Relaxed structures from a DFT study of Al vacancy in Al2Ca (Fd-3m)

They can include metastable forms and reference structures, such as a clean host or a free molecule. Learned potentials proposed many of the starting structures, and made any amorphous part.

A periodic cell (Al63Ca32), relaxed in r2SCAN:
95
Lattice="7.9829 7.9829 7.9829 -7.9829 7.9829 7.9829 -7.9829 -7.9829 7.9829" pbc="T T T"
Al -2.99 -0.991 2.996
Al 1.045 3.017 3.016
Ca -3.99 -3.989 3.994
Ca -0.001 -0.001 4.003
Ca -3.988 3.994 3.993
Ca 4.019 4.02 4.019
Al -2.991 0.999 4.987
Al -1 2.988 4.985
Al 1.002 4.984 4.983
Ca -1.998 -1.997 5.983
Ca -5.988 1.997 5.99
Ca 1.992 1.993 5.98
Ca -1.999 5.986 5.984
Ca 5.959 5.96 5.959
Al -4.996 -2.997 6.982
Al -1 0.998 6.987
Al -2.994 2.991 6.987
Al -4.987 4.994 6.991
Al 2.987 4.99 6.991
Al 0.995 6.984 6.983
Ca -3.995 0.001 7.983
Ca -7.979 3.999 7.986
Ca 0 3.989 7.982
Ca -3.979 7.982 7.981
Ca 3.998 7.987 7.986
Al 6.962 6.963 8.933
Al -4.966 -4.965 9.028
Al -3 -2.999 8.985
Al -1 -0.999 8.977
Al -6.985 0.999 8.98
Al 0.998 0.999 8.98
Al -4.987 2.991 8.981
Al 2.995 2.996 8.983
Al -2.996 4.992 8.98
Al 4.995 4.996 8.976
Al -0.995 6.984 8.979
Al 0.998 8.982 8.98
Ca -5.991 -2.002 9.974
Ca -9.976 1.997 9.978
Ca -1.993 1.996 9.978
Ca -5.986 5.976 9.979
Ca 1.996 5.991 9.978
Ca -2.002 9.976 9.974
Al -8.983 -2.997 10.97
Al -2.994 -0.991 10.969
Al -4.988 1.002 10.978
Al -6.984 2.991 10.978
Al 0.999 2.996 10.973
Al -8.975 4.994 10.979
Al -0.995 4.99 10.973
Al -2.998 6.983 10.969
Al -4.966 9.029 10.999
Al 2.991 8.982 10.978
Al 1 10.979 10.978
Ca -7.983 0.001 11.971
Ca 0.004 0.004 11.981
Ca -3.99 3.996 11.976
Ca 0 7.984 11.971
Al -12.97 -0.991 12.976
Al -4.996 -0.99 12.972
Al -10.979 0.999 12.974
Al -2.988 0.994 12.978
Al -8.978 2.991 12.972
Al -0.991 2.997 12.976
Al -6.985 4.992 12.969
Al 0.998 4.987 12.974
Al -4.996 6.983 12.968
Al 2.99 6.989 12.972
Al -2.999 8.986 12.966
Al -0.991 10.97 12.972
Ca -5.987 1.996 13.973
Ca 1.997 1.998 13.958
Ca -1.998 5.984 13.967
Al -1.021 0.951 14.944
Al 0.95 14.946 14.944
Al -8.978 0.998 14.966
Al -10.981 2.988 14.965
Al -2.99 2.997 14.974
Al -4.993 4.99 14.97
Al -6.986 6.984 14.97
Al 0.997 6.989 14.965
Al -1 8.979 14.966
Al -2.994 10.971 14.974
Ca -7.983 3.989 15.966
Ca -0.002 4.005 15.964
Ca -3.995 7.984 15.965
Al -4.992 2.996 16.964
Al -2.992 4.988 16.963
Al -1 6.989 16.963
Ca -2.008 1.998 17.962
Ca -5.988 5.991 17.961
Al -8.974 4.99 18.952
Al -2.994 6.989 18.956
Al -4.988 8.983 18.956
Al -6.99 4.996 20.96
